Relaxed crystal structures

NaMnF4 (P21/c), relaxed in r2SCAN:
{"group": "P2_1/c", "cell": {"a": 5.723, "b": 4.897, "c": 5.784, "beta": 108.77}, "sites": [["Mn", "2a", 0, 0, 0], ["Na", "2d", 0.5, 0, 0.5], ["F", "4e", 0.879, 0.2691, 0.162], ["F", "4e", 0.3071, 0.152, 0.1129]]}

MoF3 (R-3c), relaxed in r2SCAN:
{"group": "R-3c", "cell": {"a": 5.208, "c": 14.51}, "sites": [["Mo", "6b", 0, 0, 0], ["F", "18e", 0.6334, 0, 0.25]]}

MnMoF6 (R-3), relaxed in r2SCAN:
{"group": "R-3", "cell": {"a": 5.214, "c": 14.314}, "sites": [["Mo", "3a", 0, 0, 0], ["Mn", "3b", 0, 0, 0.5], ["F", "18f", 0.286, 0.322, 0.0804]]}

NaMnF3 (Pnma), relaxed in r2SCAN:
{"group": "Pbnm", "cell": {"a": 5.494, "b": 5.747, "c": 7.952}, "sites": [["Na", "4c", 0.9815, 0.0616, 0.25], ["Mn", "4b", 0.5, 0, 0], ["F", "4c", 0.1235, 0.4439, 0.25], ["F", "8d", 0.6909, 0.3042, 0.0652]]}

NaV2F6 (Pmn21), relaxed in r2SCAN:
{"group": "Pmn2_1", "cell": {"a": 7.667, "b": 5.556, "c": 5.335}, "sites": [["Na", "2a", 0, 0.1906, 0], ["V", "4b", 0.2496, 0.7447, 0.0178], ["F", "2a", 0, 0.277, 0.4144], ["F", "2a", 0, 0.7819, 0.1083], ["F", "4b", 0.1967, 0.4461, 0.8234], ["F", "4b", 0.204, 0.9583, 0.7242]]}

Mn3Mo2F12 (R-3), relaxed in r2SCAN:
{"group": "R-3", "cell": {"a": 5.455, "c": 26.785}, "sites": [["Mn", "3a", 0, 0, 0], ["Mn", "6c", 0, 0, 0.1585], ["Mo", "6c", 0, 0, 0.4167], ["F", "18f", 0.2896, 0.3333, 0.0456], ["F", "18f", -0.0079, 0.3491, 0.128]]}

NaMn2F5 (P-1), relaxed in r2SCAN:
{"group": "P-1", "cell": {"a": 8.527, "b": 5.422, "c": 5.842, "alpha": 90.98, "beta": 55.8, "gamma": 72.02}, "sites": [["Mn", "1a", 0, 0, 0], ["Mn", "2i", 0.3698, 0.8096, 0.062], ["Mn", "1g", 0, 0.5, 0.5], ["Na", "2i", 0.3564, 0.3242, 0.6057], ["F", "2i", 0.9355, 0.3465, 0.2514], ["F", "2i", 0.0878, 0.7707, 0.2381], ["F", "2i", 0.3151, 0.1859, 0.2537], ["F", "2i", 0.4845, 0.5617, 0.2401], ["F", "2i", 0.6894, 1.0353, 0.2236]]}

Na2Mn5F12 (P1), relaxed in r2SCAN:
{"group": "P1", "cell": {"a": 5.506, "b": 9.631, "c": 5.856, "alpha": 122.76, "beta": 89.65, "gamma": 89.73}, "sites": [["Mn", "1a", 0, 0.148, 0.444], ["Mn", "1a", -0.0175, 0.8587, 0.5614], ["Mn", "1a", 0.4915, 0.6542, 0.4526], ["Mn", "1a", 0.5003, 0.349, 0.5406], ["Mn", "1a", -0.0015, 0.3511, 0.0599], ["Na", "1a", 0.4943, 0.8698, 0.0758], ["Na", "1a", -0.0047, 0.6445, 0.9215], ["F", "1a", 0.273, 0.2772, 0.7461], ["F", "1a", 0.8252, 0.394, 0.7641], ["F", "1a", 0.8907, 0.1075, 0.7594], ["F", "1a", 0.7868, 0.7609, 0.741], ["F", "1a", 0.3082, 0.8722, 0.7288], ["F", "1a", 0.368, 0.5877, 0.7312], ["F", "1a", 0.6955, 0.7505, 0.2707], ["F", "1a", 0.1489, 0.5923, 0.2532], ["F", "1a", 0.1237, 0.9081, 0.2674], ["F", "1a", 0.1731, 0.2711, 0.2849], ["F", "1a", 0.6602, 0.1179, 0.2941], ["F", "1a", 0.6769, 0.4266, 0.2918]]}

NaMn2F6 (P21/c), relaxed in r2SCAN:
{"group": "P2_1/c", "cell": {"a": 4.833, "b": 4.831, "c": 10.725, "beta": 115.56}, "sites": [["Na", "2a", 0, 0, 0], ["Mn", "4e", 0.3316, 0.0026, 0.3322], ["F", "4e", 0.0303, 0.7185, 0.3195], ["F", "4e", 0.3151, 0.1833, 0.495], ["F", "4e", 0.3986, 0.7086, 0.6875]]}
